Relaxed structures: Pm-3m HfIr3(110) on R-3c AlF3(10-14)

3 cells of HfIr3(110) on 2 of AlF3(10-14), with [1-11] along [20-2-1]; the film is strained by +1.8% and −0.3% in the plane and −0.1% along its normal. The learned potential PET-MAD placed the film on the substrate, for up to three pairs of terminations. DFT then relaxed up to 6 Å on each side of the interface, with the rest of the substrate held and the rest of the film rigid, and the same atoms of each slab alone.

The interface (32 Al, 96 F, 15 Hf and 45 Ir atoms), relaxed in r2SCAN+rVV10:
188
Lattice="0 6.9255 0 -9.5902 0 0 0 0 48" pbc="T T F"
F -7.95 1.26 6.917
F -3.155 1.26 6.917
F -6.472 4.708 6.897
F -1.677 4.708 6.897
Al -7.239 1.037 8.386
Al -2.444 1.037 8.386
Al -7.151 4.495 8.382
Al -2.356 4.495 8.382
F -6.693 2.756 8.486
F -1.898 2.756 8.486
F -7.683 6.22 8.484
F -2.888 6.22 8.484
F -5.718 0.62 9.245
F -0.922 0.62 9.245
F -8.667 4.078 9.245
F -3.872 4.078 9.245
F -6.195 4.795 9.845
F -1.4 4.795 9.845
F -8.187 1.332 9.854
F -3.392 1.332 9.854
Al -4.818 0.869 10.812
Al -0.022 0.869 10.812
F -5.299 2.608 10.833
F -0.504 2.608 10.833
Al -9.569 4.331 10.81
Al -4.774 4.331 10.81
F -9.09 6.071 10.832
F -4.295 6.071 10.832
F -6.269 0.449 11.777
F -1.473 0.449 11.777
F -8.12 3.911 11.779
F -3.325 3.911 11.779
F -8.658 1.129 12.329
F -3.863 1.129 12.329
F -5.729 4.591 12.327
F -0.934 4.591 12.327
Al -7.193 0.713 13.306
Al -2.398 0.713 13.306
F -6.708 2.445 13.306
F -1.913 2.445 13.306
Al -7.193 4.176 13.306
Al -2.398 4.176 13.306
F -7.677 5.907 13.306
F -2.882 5.907 13.306
F -5.752 0.306 14.301
F -0.957 0.306 14.301
F -8.634 3.769 14.301
F -3.839 3.769 14.301
F -8.149 0.977 14.805
F -3.354 0.977 14.805
F -6.236 4.44 14.805
F -1.441 4.44 14.805
Al -4.795 0.571 15.8
Al 0 0.571 15.8
F -5.28 2.302 15.8
F -0.484 2.302 15.8
Al -4.795 4.033 15.8
Al 0 4.033 15.8
F -9.106 5.765 15.8
F -4.311 5.765 15.8
F -6.236 0.164 16.796
F -1.441 0.164 16.796
F -8.149 3.627 16.796
F -3.354 3.627 16.796
F -8.634 0.835 17.3
F -3.839 0.835 17.3
F -5.752 4.298 17.3
F -0.957 4.298 17.3
Al -7.193 0.428 18.295
Al -2.398 0.428 18.295
F -6.708 2.159 18.295
F -1.913 2.159 18.295
Al -7.193 3.891 18.295
Al -2.398 3.891 18.295
F -7.677 5.622 18.295
F -2.882 5.622 18.295
F -5.752 0.021 19.29
F -0.957 0.021 19.29
F -8.634 3.484 19.29
F -3.839 3.484 19.29
F -8.149 0.692 19.794
F -3.354 0.692 19.794
F -6.236 4.155 19.794
F -1.441 4.155 19.794
Al -4.795 0.285 20.789
Al 0 0.285 20.789
F -5.28 2.017 20.789
F -0.484 2.017 20.789
Al -4.795 3.748 20.789
Al 0 3.748 20.789
F -9.106 5.479 20.789
F -4.311 5.479 20.789
F -3.324 3.331 21.743
F -8.134 3.347 21.773
F -6.212 6.796 21.801
F -1.408 6.811 21.877
F -8.579 0.565 22.221
F -3.839 0.558 22.304
F -5.722 4.008 22.308
F -0.951 4.012 22.305
Al -7.184 0.15 23.292
F -6.687 1.893 23.289
F -1.916 1.87 23.328
Al -7.176 3.608 23.282
Al -2.41 3.604 23.256
F -7.653 5.326 23.283
F -2.927 5.331 23.283
Al -2.451 0.146 23.358
F -8.652 3.158 24.226
F -3.889 3.172 24.179
F -5.783 6.744 24.351
F -1.137 6.589 24.482
F -8.35 0.4 24.599
F -6.257 3.883 24.843
F -1.496 3.867 24.806
F -3.432 0.456 24.873
Al -0.019 3.419 25.674
Al -4.736 3.47 25.698
F -0.673 1.722 25.819
F -9.154 5.147 25.763
F -4.27 5.189 25.801
Al -0.018 6.89 25.846
F -5.371 1.818 25.868
Al -4.834 0.056 25.957
F -3.288 3.122 26.643
F -6.259 6.184 26.669
F -8.452 2.984 26.84
F -8.322 0.473 26.897
Ir -4.175 1.031 28.6
Hf -2.575 3.461 28.649
Ir -0.976 5.789 28.601
Hf -8.917 1.19 28.734
Ir -7.206 3.468 28.719
Hf -5.789 5.786 28.679
Ir -1.784 1.143 29.888
Ir -4.961 3.438 29.947
Ir -0.159 3.52 29.897
Ir -8.19 5.744 29.938
Ir -3.31 5.772 29.911
Ir -6.471 1.154 29.954
Ir -8.94 1.158 31.347
Ir -2.54 3.45 31.315
Ir -5.733 5.765 31.344
Hf -4.125 1.143 31.42
Hf -7.356 3.459 31.39
Hf -0.953 5.778 31.404
Ir -6.537 1.152 32.726
Ir -1.747 1.152 32.718
Ir -4.943 3.447 32.724
Ir -0.142 3.468 32.727
Ir -8.142 5.766 32.722
Ir -3.332 5.755 32.713
Hf -8.936 1.148 34.119
Ir -4.142 1.148 34.119
Ir -7.339 3.456 34.119
Hf -2.542 3.457 34.119
Hf -5.739 5.765 34.119
Ir -0.945 5.765 34.119
Ir -6.538 1.148 35.507
Ir -1.744 1.149 35.505
Ir -4.94 3.457 35.505
Ir -0.144 3.457 35.507
Ir -8.137 5.766 35.505
Ir -3.341 5.765 35.507
Ir -8.935 1.147 36.884
Hf -4.142 1.15 36.895
Hf -7.339 3.459 36.895
Ir -2.541 3.455 36.884
Ir -5.738 5.764 36.884
Hf -0.945 5.767 36.895
Ir -6.541 1.133 38.271
Ir -1.74 1.161 38.271
Ir -0.147 3.442 38.271
Ir -4.936 3.47 38.271
Ir -8.133 5.778 38.271
Ir -3.344 5.75 38.271
Ir -4.137 1.148 39.715
Hf -8.935 1.151 39.66
Ir -7.334 3.457 39.715
Hf -2.541 3.46 39.66
Hf -5.738 5.768 39.66
Ir -0.941 5.765 39.715
Ir -1.745 1.133 40.906
Ir -6.53 1.16 40.904
Ir -4.942 3.441 40.906
Ir -0.136 3.469 40.904
Ir -8.138 5.75 40.906
Ir -3.333 5.777 40.904

The strained slab of Pm-3m HfIr3(110) alone (15 Hf and 45 Ir atoms), relaxed in r2SCAN+rVV10:
60
Lattice="0 6.9255 0 -9.5902 0 0 0 0 25.6" pbc="T T F"
Ir -9.17 1.093 6.73
Hf -4.375 1.093 6.702
Hf -7.571 3.402 6.702
Ir -2.776 3.401 6.73
Ir -5.973 5.71 6.73
Hf -1.178 5.71 6.702
Ir -6.79 1.09 7.914
Ir -1.959 1.096 7.915
Ir -5.156 3.404 7.915
Ir -0.397 3.399 7.914
Ir -8.352 5.713 7.915
Ir -3.593 5.707 7.914
Ir -4.375 1.093 9.321
Ir -7.572 3.402 9.321
Ir -1.178 5.71 9.321
Hf -9.17 1.093 9.39
Hf -2.776 3.402 9.39
Hf -5.973 5.711 9.39
Ir -6.774 1.091 10.733
Ir -1.976 1.096 10.733
Ir -5.173 3.405 10.733
Ir -0.38 3.399 10.733
Ir -8.369 5.713 10.733
Ir -3.577 5.707 10.733
Ir -9.171 1.093 12.123
Hf -4.374 1.094 12.124
Hf -7.571 3.402 12.124
Ir -2.777 3.402 12.123
Ir -5.974 5.71 12.123
Hf -1.178 5.711 12.124
Ir -6.773 1.094 13.51
Ir -1.976 1.094 13.511
Ir -5.173 3.402 13.511
Ir -0.379 3.403 13.51
Ir -8.37 5.711 13.511
Ir -3.576 5.711 13.51
Hf -9.171 1.096 14.9
Ir -4.373 1.092 14.889
Ir -7.57 3.401 14.889
Hf -2.778 3.405 14.9
Hf -5.974 5.713 14.9
Ir -1.177 5.709 14.889
Ir -6.769 1.107 16.275
Ir -1.98 1.079 16.276
Ir -5.176 3.388 16.276
Ir -0.375 3.415 16.275
Ir -8.373 5.696 16.276
Ir -3.572 5.724 16.275
Ir -9.166 1.094 17.72
Hf -4.373 1.097 17.664
Hf -7.57 3.405 17.664
Ir -2.773 3.402 17.72
Ir -5.97 5.711 17.72
Hf -1.177 5.714 17.664
Ir -6.774 1.078 18.91
Ir -1.968 1.106 18.909
Ir -5.165 3.414 18.909
Ir -0.38 3.387 18.91
Ir -8.362 5.723 18.909
Ir -3.577 5.695 18.91

The interface (32 Al, 96 F, 15 Hf and 45 Ir atoms), relaxed in r2SCAN+rVV10:
188
Lattice="0 6.9255 0 -9.5902 0 0 0 0 48" pbc="T T F"
F -6.757 4.646 6.898
F -1.962 4.646 6.898
F -7.797 1.227 6.962
F -3.002 1.227 6.962
Al -7.208 1.037 8.484
Al -2.413 1.037 8.484
Al -7.195 4.486 8.47
Al -2.4 4.486 8.47
F -6.684 2.761 8.602
F -1.889 2.761 8.602
F -7.676 6.227 8.605
F -2.881 6.227 8.605
F -5.688 0.613 9.334
F -0.893 0.613 9.334
F -8.696 4.066 9.333
F -3.901 4.066 9.333
F -8.18 1.341 9.942
F -3.385 1.341 9.942
F -6.202 4.793 9.917
F -1.407 4.793 9.917
Al -4.807 0.867 10.904
Al -0.012 0.867 10.904
F -5.296 2.601 10.934
F -0.501 2.601 10.934
Al -9.583 4.33 10.897
Al -4.788 4.33 10.897
F -9.085 6.068 10.92
F -4.29 6.068 10.92
F -6.263 0.432 11.867
F -1.468 0.432 11.867
F -8.129 3.917 11.875
F -3.334 3.917 11.875
F -8.654 1.127 12.417
F -3.858 1.127 12.417
F -5.746 4.591 12.405
F -0.951 4.591 12.405
Al -7.193 0.713 13.395
Al -2.398 0.713 13.395
F -6.708 2.445 13.395
F -1.913 2.445 13.395
Al -7.193 4.176 13.395
Al -2.398 4.176 13.395
F -7.677 5.907 13.395
F -2.882 5.907 13.395
F -5.752 0.306 14.39
F -0.957 0.306 14.39
F -8.634 3.769 14.39
F -3.839 3.769 14.39
F -8.149 0.977 14.894
F -3.354 0.977 14.894
F -6.236 4.44 14.894
F -1.441 4.44 14.894
Al -4.795 0.571 15.889
Al 0 0.571 15.889
F -5.28 2.302 15.889
F -0.484 2.302 15.889
Al -4.795 4.033 15.889
Al 0 4.033 15.889
F -9.106 5.765 15.889
F -4.311 5.765 15.889
F -6.236 0.164 16.884
F -1.441 0.164 16.884
F -8.149 3.627 16.884
F -3.354 3.627 16.884
F -8.634 0.835 17.388
F -3.839 0.835 17.388
F -5.752 4.298 17.388
F -0.957 4.298 17.388
Al -7.193 0.428 18.383
Al -2.398 0.428 18.383
F -6.708 2.159 18.383
F -1.913 2.159 18.383
Al -7.193 3.891 18.383
Al -2.398 3.891 18.383
F -7.677 5.622 18.383
F -2.882 5.622 18.383
F -5.752 0.021 19.379
F -0.957 0.021 19.379
F -8.634 3.484 19.379
F -3.839 3.484 19.379
F -8.149 0.692 19.883
F -3.354 0.692 19.883
F -6.236 4.155 19.883
F -1.441 4.155 19.883
Al -4.795 0.285 20.878
Al 0 0.285 20.878
F -5.28 2.017 20.878
F -0.484 2.017 20.878
Al -4.795 3.748 20.878
Al 0 3.748 20.878
F -9.106 5.479 20.878
F -4.311 5.479 20.878
F -8.126 3.325 21.817
F -3.371 3.34 21.912
F -1.403 6.801 21.906
F -6.17 6.825 22.007
F -3.769 0.577 22.304
F -5.768 4.027 22.347
F -8.607 0.564 22.389
F -0.927 4.003 22.397
Al -7.217 3.627 23.302
Al -2.394 0.154 23.389
F -6.705 1.896 23.43
F -1.899 1.9 23.41
Al -2.376 3.618 23.396
F -2.856 5.33 23.362
F -7.72 5.365 23.365
Al -7.213 0.168 23.485
F -8.671 3.204 24.269
F -0.986 6.738 24.44
F -3.779 3.195 24.475
F -3.545 0.376 24.7
F -5.928 6.671 24.699
F -6.272 3.973 24.759
F -1.437 3.938 24.936
F -8.242 0.492 24.962
Al -9.528 3.494 25.779
Al -4.916 3.579 25.77
F -0.594 1.842 25.944
F -5.319 1.856 25.944
F -9.065 5.219 25.914
F -4.178 5.194 25.889
Al -0.055 0.086 26.026
Al -4.712 0.049 26.072
F -8.173 3.107 26.789
F -1.472 6.247 26.787
F -3.348 0.884 26.923
F -5.864 3.92 27.166
Ir -5.684 6.078 28.645
Ir -8.878 1.074 28.704
Hf -4.012 1.275 28.835
Hf -7.274 3.518 28.765
Hf -0.95 5.847 28.789
Ir -2.481 3.568 28.855
Ir -6.489 1.226 30.041
Ir -0.088 3.505 30.003
Ir -3.347 5.843 30.047
Ir -8.047 5.857 30.02
Ir -1.606 1.256 30.052
Ir -4.86 3.603 30.073
Ir -7.279 3.551 31.423
Hf -8.857 1.239 31.516
Ir -4.074 1.25 31.469
Hf -2.469 3.548 31.515
Ir -0.884 5.848 31.45
Hf -5.692 5.862 31.522
Ir -6.482 1.242 32.833
Ir -1.677 1.243 32.83
Ir -0.078 3.539 32.831
Ir -4.88 3.564 32.84
Ir -8.07 5.858 32.827
Ir -3.28 5.853 32.831
Ir -8.873 1.242 34.231
Hf -4.077 1.242 34.231
Hf -7.274 3.551 34.231
Ir -2.48 3.55 34.231
Ir -5.676 5.859 34.231
Hf -0.88 5.859 34.231
Ir -6.475 1.242 35.617
Ir -1.679 1.242 35.619
Ir -4.875 3.55 35.619
Ir -0.081 3.551 35.617
Ir -8.072 5.859 35.619
Ir -3.278 5.859 35.617
Hf -8.873 1.244 37.008
Ir -4.076 1.241 36.996
Ir -7.273 3.549 36.996
Hf -2.48 3.553 37.008
Hf -5.677 5.861 37.008
Ir -0.879 5.858 36.996
Ir -1.682 1.227 38.383
Ir -6.471 1.255 38.383
Ir -4.879 3.536 38.383
Ir -0.077 3.564 38.383
Ir -8.076 5.844 38.383
Ir -3.274 5.872 38.383
Ir -8.869 1.242 39.827
Hf -4.076 1.245 39.772
Hf -7.273 3.554 39.772
Ir -2.475 3.55 39.827
Ir -5.672 5.859 39.827
Hf -0.879 5.862 39.772
Ir -6.476 1.227 41.018
Ir -1.671 1.254 41.016
Ir -0.083 3.535 41.018
Ir -4.868 3.563 41.016
Ir -3.279 5.844 41.018
Ir -8.064 5.871 41.016

The interface (32 Al, 96 F, 15 Hf and 45 Ir atoms), relaxed in r2SCAN+rVV10:
188
Lattice="0 6.9255 0 -9.5902 0 0 0 0 48" pbc="T T F"
F -7.52 1.108 6.816
F -2.725 1.108 6.816
F -6.388 4.782 7.053
F -1.593 4.782 7.053
Al -7.21 1 8.427
Al -2.415 1 8.427
F -6.757 2.754 8.547
F -1.961 2.754 8.547
Al -7.179 4.502 8.484
Al -2.384 4.502 8.484
F -7.77 6.205 8.567
F -2.975 6.205 8.567
F -5.715 0.606 9.322
F -0.92 0.606 9.322
F -8.711 4.073 9.321
F -3.915 4.073 9.321
F -8.21 1.327 9.874
F -3.415 1.327 9.874
F -6.23 4.785 9.953
F -1.435 4.785 9.953
Al -4.813 0.862 10.886
Al -0.018 0.862 10.886
F -5.307 2.594 10.905
F -0.512 2.594 10.905
Al -9.578 4.321 10.897
Al -4.783 4.321 10.897
F -9.1 6.06 10.919
F -4.305 6.06 10.919
F -6.276 0.455 11.854
F -1.481 0.455 11.854
F -8.109 3.909 11.855
F -3.314 3.909 11.855
F -8.633 1.135 12.384
F -3.838 1.135 12.384
F -5.738 4.587 12.41
F -0.943 4.587 12.41
Al -7.193 0.713 13.39
Al -2.398 0.713 13.39
F -6.708 2.445 13.39
F -1.913 2.445 13.39
Al -7.193 4.176 13.39
Al -2.398 4.176 13.39
F -7.677 5.907 13.39
F -2.882 5.907 13.39
F -5.752 0.306 14.385
F -0.957 0.306 14.385
F -8.634 3.769 14.385
F -3.839 3.769 14.385
F -8.149 0.977 14.889
F -3.354 0.977 14.889
F -6.236 4.44 14.889
F -1.441 4.44 14.889
Al -4.795 0.571 15.884
Al 0 0.571 15.884
F -5.28 2.302 15.884
F -0.484 2.302 15.884
Al -4.795 4.033 15.884
Al 0 4.033 15.884
F -9.106 5.765 15.884
F -4.311 5.765 15.884
F -6.236 0.164 16.88
F -1.441 0.164 16.88
F -8.149 3.627 16.88
F -3.354 3.627 16.88
F -8.634 0.835 17.384
F -3.839 0.835 17.384
F -5.752 4.298 17.384
F -0.957 4.298 17.384
Al -7.193 0.428 18.379
Al -2.398 0.428 18.379
F -6.708 2.159 18.379
F -1.913 2.159 18.379
Al -7.193 3.891 18.379
Al -2.398 3.891 18.379
F -7.677 5.622 18.379
F -2.882 5.622 18.379
F -5.752 0.021 19.374
F -0.957 0.021 19.374
F -8.634 3.484 19.374
F -3.839 3.484 19.374
F -8.149 0.692 19.878
F -3.354 0.692 19.878
F -6.236 4.155 19.878
F -1.441 4.155 19.878
Al -4.795 0.285 20.873
Al 0 0.285 20.873
F -5.28 2.017 20.873
F -0.484 2.017 20.873
Al -4.795 3.748 20.873
Al 0 3.748 20.873
F -9.106 5.479 20.873
F -4.311 5.479 20.873
F -8.12 3.332 21.828
F -3.337 3.356 21.858
F -1.416 6.793 21.886
F -6.205 6.815 21.96
F -3.788 0.561 22.31
F -8.637 0.564 22.387
F -5.747 4.016 22.388
F -0.931 4.018 22.387
Al -7.207 3.604 23.34
Al -7.254 0.147 23.442
Al -2.382 0.152 23.376
F -6.717 1.869 23.414
F -1.895 1.897 23.378
Al -2.38 3.613 23.369
F -7.724 5.33 23.369
F -2.862 5.331 23.369
F -8.684 3.166 24.264
F -3.858 3.164 24.313
F -0.983 6.754 24.436
F -5.926 6.591 24.548
F -3.55 0.411 24.68
F -6.295 3.868 24.891
F -1.464 3.884 24.931
F -8.222 0.459 24.964
Al -4.819 3.426 25.759
Al -9.531 3.467 25.78
F -5.472 1.722 25.891
F -0.577 1.817 25.944
F -9.071 5.184 25.896
F -4.368 5.156 25.861
Al -4.809 6.903 25.907
Al -0.035 0.054 26.061
F -8.085 3.119 26.727
F -1.474 6.178 26.753
F -3.673 2.998 26.935
F -3.545 0.471 26.994
Ir -9 1.02 28.693
Hf -7.398 3.445 28.746
Ir -5.799 5.773 28.71
Hf -4.158 1.161 28.838
Ir -2.444 3.453 28.82
Hf -1.027 5.775 28.772
Ir -6.616 1.128 29.989
Ir -0.198 3.423 30.044
Ir -4.984 3.501 29.996
Ir -3.424 5.726 30.037
Ir -8.139 5.756 30.008
Ir -1.705 1.139 30.051
Ir -4.178 1.141 31.447
Ir -7.369 3.434 31.412
Ir -0.97 5.749 31.44
Hf -8.954 1.127 31.521
Hf -2.593 3.443 31.491
Hf -5.781 5.761 31.501
Ir -6.576 1.135 32.817
Ir -1.776 1.135 32.824
Ir -0.182 3.43 32.822
Ir -4.97 3.452 32.826
Ir -8.16 5.738 32.811
Ir -3.38 5.749 32.821
Ir -8.971 1.13 34.217
Hf -4.175 1.131 34.218
Hf -7.371 3.439 34.218
Ir -2.578 3.439 34.217
Ir -5.774 5.747 34.217
Hf -0.978 5.747 34.218
Ir -6.573 1.131 35.604
Ir -1.777 1.13 35.605
Ir -4.973 3.439 35.605
Ir -0.179 3.439 35.604
Ir -8.17 5.747 35.605
Ir -3.376 5.748 35.604
Hf -8.971 1.133 36.994
Ir -4.174 1.129 36.983
Ir -7.37 3.438 36.983
Hf -2.578 3.441 36.994
Hf -5.775 5.75 36.994
Ir -0.977 5.746 36.983
Ir -6.569 1.144 38.369
Ir -1.78 1.116 38.369
Ir -4.977 3.424 38.369
Ir -0.175 3.452 38.369
Ir -8.174 5.733 38.369
Ir -3.372 5.761 38.369
Ir -8.967 1.13 39.814
Hf -4.174 1.133 39.758
Hf -7.37 3.442 39.758
Ir -2.573 3.439 39.814
Ir -5.77 5.747 39.814
Hf -0.977 5.75 39.758
Ir -6.574 1.115 41.005
Ir -1.769 1.143 41.002
Ir -0.181 3.424 41.005
Ir -4.965 3.451 41.002
Ir -3.377 5.732 41.005
Ir -8.162 5.76 41.002
